Ti8Fe3Ni (P422)

Ti8Fe3Ni was derived from Zr2Ge (I4/mcm; itself a constructed crystal) by replacing Ge by Ni, then replacing 75% of the Ni by Fe in an ordered pattern, then replacing Zr by Ti.

Structure relaxed by PBEsol in our DFT code. Relaxed separately: the hybrid HSE06 (our DFT code) and the machine-learned potential PET-OMat-S.

Computing times, on virtual CPUs of a shared AMD EPYC server
Method | k-points | One run
PBEsol (our DFT code) | 6×6×6 | 81 s on 1 CPU
r2SCAN (our DFT code) | 6×6×6 | 78 s on 1 CPU
mBEEF (VASP) | 6×6×6 | not given
HSEsol (our DFT code) | 6×6×6 | 1.6 min on 8 CPUs
HSE06 (our DFT code) | 6×6×6 | 84 s on 8 CPUs
PET-OMat-S | n/a | under 1 s on 1 CPU
One run is the wall time to compute the 12-atom cell from scratch, at fixed geometry with those k-points, plus any analysis of its bands, orbitals and charges, which differs between methods.

The properties listed below are for a state with no moment on Fe or Ni. HSE06 tends to make a metal's bands too wide and its moments too large, so a GGA is often nearer to measurement. The density of states is a broadened average over interpolated bands, and can be 20% or more from the value at the Fermi level itself.

The crystal is tetragonal (P422). Its primitive cell in POSCAR format:
Ti8Fe3Ni
1.0
0 0 5.2108
-5.7787 0 0
0 -5.7787 0
Fe Ni Ti
3 1 8
Direct
0.25 0 0
0.75 0.5 0.5
0.75 0 0
0.25 0.5 0.5
0.9972 0.8275 0.3207
0.5028 0.3207 0.8275
0.5028 0.6793 0.1725
0.9972 0.1725 0.6793
0.9972 0.6793 0.8275
0.5028 0.1725 0.3207
0.5028 0.8275 0.6793
0.9972 0.3207 0.1725

Formation energy (eV/atom): PBEsol gives −0.234, HSE06 gives 0.124, PET-OMat-S gives −0.202
Volume per atom (Å³): PBEsol gives 14.50, HSE06 gives 14.76, PET-OMat-S gives 14.99
Bulk modulus (GPa): PET-OMat-S gives 132
Density of states within 0.4 eV of E_F (states/eV per atom): PBEsol gives 1.25, HSE06 gives 0.61

It has no band gap in PBEsol, and the states at the Fermi level are mainly Ti d. It has none in HSEsol or HSE06 either. The force field EAM has no result, as it relaxes the crystal to another structure.

At 0 K, PBEsol finds almost no stiffness against one strain, though r2SCAN in our DFT code finds no imaginary vibration at the zone centre.